Relaxed structures from a DFT study of randomly placed Si atoms on Mo sites in Mo (Im-3m); 6.0 per 100 lattice sites

They can include metastable forms, forms that only their symmetry keeps from distorting, and reference structures, such as a clean host or a free molecule. Many lattices were held, and may come from another functional. Learned potentials proposed many of the starting structures, and made any amorphous part.

A periodic cell (188 Mo and 12 Si atoms), relaxed in PBEsol with the lattice free:
200
Lattice="-3.1131 -6.2262 -12.4415 3.1102 -12.4281 6.2095 -13.9925 -1.5517 4.659" pbc="T T T"
Mo -4.67 -7.833 -10.892
Mo -6.234 -9.333 -9.333
Mo -3.106 -9.345 -9.324
Mo -6.222 -6.243 -9.327
Mo -3.109 -6.233 -9.345
Mo -1.564 -13.993 -7.761
Mo -7.795 -10.921 -7.771
Mo -4.666 -10.883 -7.81
Mo -1.552 -10.892 -7.775
Mo -13.998 -7.821 -7.779
Mo -10.881 -7.778 -7.786
Mo -7.775 -7.796 -7.769
Mo -4.666 -7.753 -7.776
Mo -1.56 -7.776 -7.779
Mo -4.667 -4.631 -7.783
Mo -3.113 -15.557 -6.276
Mo -6.225 -15.548 -6.234
Mo -12.464 -12.467 -6.246
Mo -9.352 -12.436 -6.231
Mo -6.222 -12.431 -6.218
Mo -3.114 -12.441 -6.227
Mo -15.56 -9.331 -6.228
Mo -12.439 -9.337 -6.216
Mo -9.336 -9.328 -6.21
Mo -6.229 -9.327 -6.23
Mo -3.114 -9.33 -6.21
Mo -12.453 -6.226 -6.223
Mo -9.329 -6.222 -6.2
Mo -6.221 -6.223 -6.216
Mo -3.106 -6.208 -6.23
Mo -7.743 -17.109 -4.66
Si -4.67 -17.096 -4.698
Mo -1.598 -17.132 -4.686
Mo -13.999 -13.993 -4.688
Mo -10.896 -13.989 -4.681
Mo -7.783 -13.993 -4.721
Mo -4.673 -14.041 -4.678
Mo -13.988 -10.887 -4.72
Mo -10.881 -10.874 -4.675
Mo -7.773 -10.878 -4.658
Mo -4.662 -10.905 -4.682
Mo -1.563 -10.891 -4.671
Mo -13.995 -7.769 -4.664
Mo -7.774 -7.769 -4.665
Mo -4.667 -7.775 -4.666
Mo -1.541 -7.782 -4.676
Mo -10.884 -7.747 -4.673
Mo -7.797 -4.661 -4.687
Mo -4.672 -4.655 -4.679
Mo -1.557 -14.003 -4.644
Mo -1.532 -4.661 -4.642
Mo -9.339 -18.653 -3.128
Mo -6.237 -18.663 -3.112
Mo -9.336 -15.556 -3.124
Mo -3.125 -15.56 -3.149
Mo 0.009 -15.562 -3.138
Mo -12.443 -15.542 -3.121
Mo -6.234 -15.55 -3.118
Mo -9.333 -12.455 -3.124
Mo -12.444 -12.434 -3.124
Mo -6.218 -12.443 -3.121
Mo -3.112 -12.429 -3.122
Mo -0.009 -12.44 -3.086
Mo -12.448 -9.317 -3.106
Mo -9.337 -9.335 -3.073
Mo -6.216 -9.322 -3.117
Mo -3.1 -9.312 -3.103
Mo -15.547 -6.221 -3.108
Mo -12.446 -6.222 -3.103
Mo -9.33 -6.213 -3.054
Mo -6.218 -6.212 -3.112
Mo -3.119 -6.218 -3.128
Mo -6.211 -3.101 -3.107
Mo -3.111 -3.078 -3.131
Mo -14.002 -17.108 -1.574
Mo -10.892 -17.12 -1.573
Mo -4.671 -17.114 -1.615
Mo -13.997 -14 -1.566
Mo -10.885 -14.007 -1.571
Mo -7.755 -13.997 -1.589
Mo -4.629 -13.996 -1.567
Si -1.604 -14.049 -1.622
Mo -13.994 -10.88 -1.578
Mo -10.886 -10.905 -1.575
Mo -7.76 -10.895 -1.562
Mo -4.656 -10.882 -1.564
Mo -1.551 -10.864 -1.553
Mo -13.984 -7.762 -1.562
Mo -10.871 -7.771 -1.554
Mo -7.77 -7.774 -1.552
Mo -1.547 -7.736 -1.559
Mo -13.996 -4.652 -1.562
Mo -10.887 -4.655 -1.581
Mo -7.747 -4.65 -1.567
Mo -4.62 -4.654 -1.567
Si -1.553 -4.656 -1.624
Mo -1.552 -1.598 -1.56
Mo -7.783 -17.099 -1.528
Mo -4.656 -7.764 -1.537
Mo -12.471 -18.654 -0.03
Mo -12.44 -15.547 -0.008
Mo -9.338 -15.525 -0.022
Mo -6.221 -15.535 -0.018
Mo -3.115 -15.543 -0.013
Mo -0.007 -15.504 -0.025
Mo -12.453 -12.444 -0.004
Mo -9.337 -12.406 0.004
Mo -6.204 -12.443 -0.011
Mo -3.071 -12.422 -0.018
Si 0.036 -12.379 0.035
Si -9.317 -9.383 -0.005
Mo -12.395 -9.325 0.003
Mo -6.251 -9.328 -0.006
Mo -3.122 -9.312 0.002
Mo 0 -9.346 0.038
Mo -12.391 -6.195 -0.009
Si -9.314 -6.159 -0.001
Mo -6.254 -6.215 -0.008
Mo -3.12 -6.214 -0.013
Mo -0.009 -6.225 -0.015
Mo -9.329 -3.135 -0.005
Mo -6.217 -3.102 -0.007
Mo -3.095 -3.127 -0.007
Mo 0.008 -3.117 -0.012
Mo -0.003 -0.002 -0.003
Mo -10.85 -17.084 1.543
Mo -10.89 -13.982 1.547
Mo -7.771 -14.023 1.538
Mo -4.655 -13.979 1.549
Mo -1.548 -13.966 1.513
Mo 1.56 -13.967 1.548
Mo -4.659 -10.874 1.537
Mo -13.982 -7.773 1.526
Mo -10.876 -7.772 1.547
Mo -7.771 -7.775 1.543
Mo -13.977 -4.656 1.521
Mo -4.668 -1.521 1.549
Si -7.774 -17.088 1.559
Mo -13.978 -10.868 1.567
Mo -10.885 -10.896 1.554
Mo -7.759 -10.909 1.558
Mo -1.555 -10.848 1.565
Mo -4.654 -7.764 1.582
Mo -1.554 -7.722 1.552
Mo -10.884 -4.652 1.57
Mo -7.742 -4.658 1.559
Si -1.566 -4.691 1.61
Mo -4.616 -4.645 1.553
Mo -7.777 -1.567 1.555
Mo -9.339 -9.32 3.049
Mo -9.342 -6.204 3.045
Mo -12.463 -15.532 3.099
Mo -9.343 -15.537 3.101
Mo -6.211 -15.529 3.094
Mo -12.436 -12.414 3.11
Mo -9.327 -12.432 3.142
Mo -6.214 -12.434 3.095
Mo -3.115 -12.427 3.096
Mo 0.003 -12.389 3.067
Mo -12.436 -9.308 3.109
Mo -6.222 -9.327 3.093
Mo -3.087 -9.323 3.096
Si 0.002 -9.306 3.109
Mo 0.006 -6.258 3.112
Mo -12.476 -6.225 3.1
Mo -6.234 -6.217 3.098
Mo -3.119 -6.221 3.113
Mo -12.456 -3.112 3.097
Mo -9.327 -3.092 3.103
Mo -6.224 -3.11 3.105
Mo -7.768 -13.981 4.642
Mo -1.55 -13.988 4.642
Mo -7.766 -10.872 4.647
Mo -10.885 -10.845 4.646
Mo -4.662 -10.845 4.65
Mo -10.877 -7.731 4.649
Si -10.904 -4.669 4.643
Mo -10.911 -13.978 4.655
Mo -4.649 -13.968 4.659
Mo -1.551 -10.882 4.688
Mo 1.556 -10.9 4.661
Mo -7.745 -7.771 4.652
Si -4.657 -7.769 4.652
Mo -1.596 -7.773 4.666
Mo -7.813 -4.661 4.657
Mo -9.334 -15.493 6.201
Mo -12.394 -12.4 6.218
Si -9.338 -12.424 6.213
Mo -6.254 -12.446 6.199
Mo -3.12 -12.436 6.203
Mo 0.007 -12.443 6.187
Mo -9.337 -9.359 6.183
Mo -12.438 -9.301 6.203
Mo -6.235 -9.322 6.208
Mo -12.488 -6.215 6.207
Mo -10.883 -13.991 7.767
Mo -7.77 -13.977 7.763
Mo -10.912 -10.871 7.767
Mo -7.768 -10.861 7.759
Mo -9.335 -12.437 9.288

A periodic cell (188 Mo and 12 Si atoms), relaxed in PBEsol with the lattice free:
200
Lattice="-0.0003 -6.2075 -12.4359 -12.4444 -6.2253 3.1176 -6.2118 12.4334 -6.2275" pbc="T T T"
Mo -7.803 4.661 -17.117
Mo -9.323 3.089 -15.563
Mo -6.207 3.108 -15.559
Mo -6.222 6.219 -15.572
Mo -15.506 0.014 -15.543
Si -12.437 0 -15.49
Mo -12.428 3.052 -15.548
Mo -17.13 -1.553 -14.006
Mo -14.013 -1.571 -13.978
Mo -10.874 -1.574 -13.979
Mo -7.768 -1.55 -13.999
Mo -4.65 -1.592 -14.008
Mo -10.875 1.546 -13.976
Mo -4.661 1.533 -13.998
Mo -17.103 1.553 -14.006
Mo -13.996 1.553 -13.985
Mo -7.77 1.553 -14.001
Mo -10.876 4.654 -14.028
Mo -7.765 4.666 -14
Mo -4.658 4.656 -13.997
Mo -12.439 -0.005 -12.464
Mo -6.217 6.218 -12.455
Mo -3.175 -6.208 -12.433
Mo -15.54 -3.117 -12.445
Mo -12.422 -3.126 -12.432
Mo -9.323 -3.118 -12.439
Mo -6.215 -3.133 -12.442
Mo -3.096 -3.099 -12.445
Mo -15.557 -0.013 -12.433
Mo -9.32 -0.012 -12.437
Mo -6.211 -0.012 -12.432
Mo -3.095 0.002 -12.439
Mo -15.543 3.106 -12.44
Mo -12.437 3.116 -12.44
Mo -9.322 3.106 -12.433
Mo -6.221 3.109 -12.441
Mo -9.318 6.223 -12.444
Mo -13.984 -7.778 -10.879
Mo -10.866 -7.818 -10.907
Mo -7.735 -7.783 -10.888
Si -4.642 -7.828 -10.854
Mo -13.989 -4.671 -10.885
Mo -10.881 -4.688 -10.886
Mo -7.776 -4.683 -10.884
Mo -4.671 -4.701 -10.925
Mo -1.56 -4.672 -10.896
Mo -13.998 -1.557 -10.873
Mo -10.879 -1.567 -10.873
Mo -7.766 -1.564 -10.888
Mo -4.652 -1.562 -10.877
Mo -1.55 -1.566 -10.89
Mo -17.115 1.547 -10.869
Mo -13.994 1.557 -10.884
Mo -10.876 1.556 -10.876
Mo -7.767 1.553 -10.891
Mo -4.66 1.571 -10.88
Mo -13.996 4.674 -10.89
Mo -10.884 4.665 -10.907
Mo -7.775 4.668 -10.886
Mo -4.664 4.713 -10.852
Mo -7.739 7.778 -10.896
Mo -6.215 -6.244 -9.353
Mo -12.426 -9.335 -9.316
Mo -9.312 -9.316 -9.316
Mo -12.432 -6.231 -9.32
Mo -9.32 -6.228 -9.342
Mo -3.108 -6.219 -9.321
Mo -15.548 -3.111 -9.327
Mo -12.431 -3.118 -9.32
Mo -9.317 -3.121 -9.332
Mo -6.216 -3.114 -9.324
Mo -3.108 -3.11 -9.32
Mo -15.55 0.002 -9.332
Mo -12.444 -0.001 -9.331
Mo -9.333 0.007 -9.308
Mo -6.221 0 -9.318
Mo -3.117 0.001 -9.331
Mo -15.542 3.124 -9.338
Mo -12.431 3.114 -9.334
Mo -9.326 3.136 -9.325
Mo -6.222 3.112 -9.325
Mo -12.444 6.233 -9.292
Mo -6.23 6.24 -9.34
Mo -9.329 6.268 -9.337
Mo -6.257 9.371 -9.332
Mo -10.888 -7.77 -7.777
Mo -7.78 -7.783 -7.775
Mo -13.997 -4.676 -7.764
Mo -10.881 -4.659 -7.768
Mo -7.771 -4.677 -7.762
Mo -4.666 -4.671 -7.791
Mo -1.564 -4.664 -7.782
Mo -13.99 -1.554 -7.762
Mo -7.765 -1.56 -7.774
Mo -10.888 -1.544 -7.756
Mo -4.662 -1.545 -7.765
Mo -1.553 -1.548 -7.776
Si -17.112 1.569 -7.767
Mo -14.035 1.565 -7.763
Mo -10.907 1.563 -7.77
Mo -7.777 1.567 -7.778
Mo -4.656 1.592 -7.755
Mo -17.12 4.64 -7.772
Mo -14.011 4.666 -7.793
Mo -10.864 4.665 -7.794
Mo -7.735 4.684 -7.774
Si -4.666 4.686 -7.781
Mo -10.876 7.792 -7.786
Mo -7.773 7.793 -7.776
Si -12.441 6.235 -6.288
Mo -9.331 9.32 -6.251
Mo -12.448 -9.327 -6.214
Mo -12.44 -6.206 -6.182
Mo -9.323 -6.219 -6.21
Mo -6.21 -6.201 -6.21
Mo -15.543 -3.108 -6.207
Mo -12.437 -3.092 -6.204
Mo -9.332 -3.107 -6.207
Mo -6.222 -3.093 -6.207
Mo -3.116 -3.1 -6.193
Mo -15.531 0.013 -6.215
Mo -12.436 0.03 -6.216
Mo -9.326 0.011 -6.176
Mo -6.213 0.005 -6.203
Mo -3.113 0.007 -6.22
Mo -15.567 3.129 -6.214
Mo -9.336 3.124 -6.21
Mo -6.223 3.11 -6.217
Mo -3.093 3.109 -6.212
Mo -12.449 3.164 -6.222
Mo -15.521 6.225 -6.205
Mo -9.377 6.228 -6.231
Mo -6.243 6.232 -6.225
Mo -6.224 9.331 -6.235
Mo -7.779 -4.652 -4.65
Mo -4.661 -4.658 -4.673
Mo -1.574 -1.554 -4.672
Mo -7.763 -1.54 -4.667
Mo -17.101 1.543 -4.7
Mo -1.565 1.548 -4.662
Mo -13.989 1.568 -4.656
Mo -10.88 1.57 -4.672
Mo -7.76 1.571 -4.673
Mo -17.115 4.685 -4.679
Mo -13.994 4.669 -4.668
Mo -10.892 4.685 -4.669
Mo -7.768 4.669 -4.67
Mo -4.636 4.659 -4.71
Mo -13.994 7.743 -4.669
Mo -10.906 7.771 -4.661
Mo -7.78 7.764 -4.679
Mo -4.665 7.773 -4.687
Mo -10.889 -7.766 -4.65
Mo -13.989 -4.657 -4.645
Mo -10.886 -4.658 -4.645
Mo -14.027 -1.544 -4.649
Mo -10.901 -1.541 -4.631
Mo -4.67 -1.547 -4.65
Mo -4.66 1.551 -4.63
Mo -12.438 -9.328 -3.105
Mo -12.456 -6.226 -3.057
Mo -9.348 -6.2 -3.097
Mo -12.433 -3.129 -3.085
Mo -9.319 -3.078 -3.097
Mo -6.19 -3.091 -3.097
Si -3.125 -3.09 -3.085
Mo -15.542 0.018 -3.109
Mo -12.408 0.009 -3.108
Si -9.285 0.034 -3.138
Mo -6.229 0.012 -3.075
Mo -3.102 -0.023 -3.104
Mo -15.555 3.116 -3.12
Mo -9.327 3.075 -3.115
Mo -6.207 3.126 -3.12
Mo -3.093 3.106 -3.121
Mo -12.439 3.15 -3.113
Mo -9.366 6.185 -3.115
Mo -6.231 6.218 -3.12
Mo -7.791 -4.651 -1.56
Mo -13.99 1.531 -1.556
Mo -10.87 1.522 -1.566
Mo -1.573 1.547 -1.562
Mo -7.734 1.56 -1.568
Si -4.618 1.594 -1.597
Mo -10.89 -4.657 -1.507
Mo -13.951 -1.567 -1.546
Si -10.909 -1.621 -1.508
Mo -7.833 -1.562 -1.546
Mo -4.703 -1.506 -1.506
Mo -1.577 -1.542 -1.546
Si -12.491 -6.257 -0.014
Mo -12.438 -3.169 0.019
Mo -9.309 -3.121 0.024
Mo -6.214 -3.141 0.013
Mo -15.542 -0.012 -0.002
Mo -12.421 -0.038 0.004
Mo -9.302 -0.02 -0.043
Si -6.271 -0.032 -0.022
Si -10.835 -4.644 1.6
Mo -12.439 -6.227 3.076

A periodic cell (188 Mo and 12 Si atoms), relaxed in PBEsol with the lattice free:
200
Lattice="-0.0045 12.4469 6.2334 0.0011 6.2097 -12.4389 -15.5345 0.0038 0.0034" pbc="T T T"
Mo -6.211 6.205 -12.42
Mo -3.103 6.211 -12.433
Mo -1.549 7.74 -10.895
Mo -13.968 7.753 -10.896
Mo -10.86 7.767 -10.881
Mo -7.758 7.772 -10.88
Mo -4.656 7.81 -10.869
Si -15.499 9.271 -9.378
Mo -15.525 6.241 -9.318
Mo -12.429 6.21 -9.322
Mo -9.33 6.2 -9.322
Mo -6.215 6.216 -9.284
Mo -3.102 6.216 -9.321
Mo -12.46 9.323 -9.316
Mo -9.341 9.316 -9.32
Mo -6.215 9.321 -9.308
Mo -3.076 9.312 -9.317
Mo -9.326 12.424 -9.311
Mo -6.217 12.44 -9.312
Mo -3.102 12.437 -9.307
Mo -0.023 12.388 -9.301
Mo -13.987 4.669 -7.772
Mo -10.875 4.678 -7.771
Mo -7.771 4.659 -7.78
Mo -4.655 4.656 -7.759
Mo -1.551 4.685 -7.757
Mo -13.974 7.76 -7.78
Mo -10.873 7.78 -7.773
Mo -7.77 7.776 -7.765
Mo -4.65 7.778 -7.755
Mo -1.548 7.789 -7.769
Mo -14.037 10.867 -7.769
Mo -10.887 10.879 -7.771
Mo -7.753 10.885 -7.771
Mo -4.63 10.888 -7.787
Si -1.602 10.876 -7.773
Mo -13.991 13.97 -7.775
Mo -10.877 13.976 -7.779
Mo -7.766 13.987 -7.764
Mo -4.655 13.99 -7.774
Mo -1.536 13.953 -7.729
Mo -15.493 3.108 -6.203
Mo -9.367 3.104 -6.21
Mo -6.23 3.141 -6.216
Mo -3.093 3.109 -6.216
Mo -12.417 6.201 -6.194
Mo -9.292 6.22 -6.207
Si -6.21 6.227 -6.199
Mo -3.142 6.224 -6.215
Mo -0.018 6.231 -6.208
Mo -12.433 9.337 -6.213
Mo -9.331 9.333 -6.217
Mo -6.221 9.299 -6.206
Mo -3.112 9.341 -6.218
Mo -0.011 9.359 -6.248
Mo -9.348 12.442 -6.177
Mo -6.21 12.423 -6.212
Si -15.481 12.457 -6.192
Mo -12.47 12.472 -6.235
Mo -3.065 12.451 -6.197
Mo -15.498 15.524 -6.196
Si -12.435 15.533 -6.195
Mo -6.231 15.543 -6.206
Mo -9.37 15.551 -6.206
Mo -3.103 15.561 -6.198
Mo -12.434 18.641 -6.204
Mo -0.007 18.647 -6.207
Mo -13.99 4.685 -4.655
Mo -7.767 4.664 -4.658
Mo -1.55 4.676 -4.658
Mo -13.988 7.782 -4.658
Mo -10.881 7.778 -4.657
Mo -7.77 7.773 -4.651
Mo -1.56 7.789 -4.659
Mo -13.976 10.892 -4.654
Mo -10.879 10.874 -4.661
Mo -7.757 10.892 -4.67
Mo -4.653 10.892 -4.679
Mo -1.543 10.925 -4.686
Mo -10.888 13.991 -4.661
Mo -7.742 13.996 -4.658
Mo -4.628 14.002 -4.654
Mo -13.985 17.106 -4.651
Mo -10.876 17.11 -4.651
Mo -10.865 4.674 -4.646
Mo -4.655 4.667 -4.617
Mo -4.657 7.788 -4.623
Mo -14.01 13.998 -4.646
Si -1.584 14.044 -4.601
Mo -7.771 17.107 -4.643
Mo -4.666 17.131 -4.648
Mo -1.558 17.074 -4.642
Mo -15.533 3.115 -3.081
Mo -12.422 3.112 -3.14
Mo -9.319 3.119 -3.101
Mo -6.223 3.096 -3.118
Mo -3.087 3.092 -3.122
Mo -12.434 6.226 -3.052
Mo -9.319 6.237 -3.094
Mo -6.21 6.224 -3.119
Mo -3.112 6.226 -3.107
Mo -0.01 6.225 -3.1
Mo -12.439 9.337 -3.107
Mo -6.22 9.346 -3.112
Mo -3.097 9.348 -3.116
Mo -0.003 9.337 -3.12
Mo -9.333 9.36 -3.106
Mo -12.39 12.444 -3.106
Mo -6.248 12.448 -3.101
Mo -15.519 12.457 -3.116
Si -9.339 12.458 -3.105
Mo -3.125 12.456 -3.09
Mo -9.334 15.511 -3.094
Mo -12.431 15.554 -3.09
Mo -6.222 15.557 -3.09
Mo -3.125 15.571 -3.078
Mo -0.006 15.58 -3.079
Mo -1.546 1.543 -1.555
Mo -13.984 1.551 -1.552
Mo -7.768 1.557 -1.554
Si -4.658 4.613 -1.608
Mo -14.011 4.665 -1.554
Mo -7.707 4.666 -1.558
Mo -1.61 4.659 -1.551
Si -4.664 7.836 -1.553
Mo -4.659 10.865 -1.558
Mo -1.553 10.89 -1.555
Mo -1.557 14.01 -1.576
Mo -10.874 1.554 -1.549
Mo -4.652 1.586 -1.547
Mo -10.847 4.663 -1.549
Mo -14.007 7.789 -1.55
Mo -10.846 7.777 -1.55
Mo -7.713 7.774 -1.542
Mo -1.611 7.773 -1.541
Mo -13.992 10.9 -1.549
Mo -10.887 10.884 -1.546
Mo -7.763 10.88 -1.547
Mo -13.988 14.003 -1.538
Mo -10.875 14 -1.534
Mo -7.76 13.999 -1.541
Mo -4.662 13.985 -1.541
Mo -9.324 0.012 0.003
Mo -12.429 3.138 -0.006
Mo -9.314 3.118 0.007
Mo -6.208 3.108 0.015
Mo -3.108 3.108 0.014
Mo -0.008 3.104 0.034
Mo -15.518 6.213 0.021
Si -12.441 6.214 0.015
Mo -9.342 6.22 0.008
Mo -6.209 6.212 -0.018
Mo -3.114 6.201 -0.014
Mo -12.432 9.313 0.019
Mo -9.32 9.325 0.005
Mo -6.226 9.342 0.015
Mo -3.1 9.341 0.014
Mo -0.01 9.318 -0.001
Mo -15.535 12.431 0.001
Mo -9.328 12.435 -0.024
Mo -3.106 12.444 0.016
Mo -12.434 12.458 0.006
Mo -6.216 12.458 0.011
Si -12.429 15.559 0.001
Mo -4.653 7.716 1.52
Mo -1.559 13.995 1.549
Mo -14.007 4.654 1.555
Mo -10.854 4.671 1.559
Mo -7.714 4.672 1.558
Si -4.65 4.666 1.617
Mo -1.6 4.656 1.573
Mo -13.999 7.768 1.565
Mo -10.872 7.782 1.562
Mo -7.76 7.774 1.562
Mo -1.559 7.757 1.573
Mo -13.988 10.876 1.561
Mo -10.872 10.89 1.559
Mo -7.769 10.889 1.568
Mo -4.66 10.869 1.562
Mo -1.551 10.877 1.567
Mo -13.988 13.997 1.578
Mo -10.875 14.003 1.582
Mo -7.767 13.997 1.561
Mo -4.663 13.991 1.56
Mo -12.442 6.214 3.072
Mo -9.331 9.332 3.116
Mo -6.215 9.328 3.124
Mo -3.107 9.321 3.115
Mo -0.005 9.312 3.112
Mo -15.529 12.439 3.125
Mo -12.434 12.439 3.122
Mo -6.224 12.443 3.12
Mo -3.104 12.434 3.126
Mo -9.334 12.452 3.108
Mo -12.438 9.324 3.154
Mo -13.99 10.892 4.668
Mo -10.87 10.887 4.665
Mo -7.757 10.888 4.684
Mo -4.655 10.897 4.679
Mo -1.56 10.869 4.679
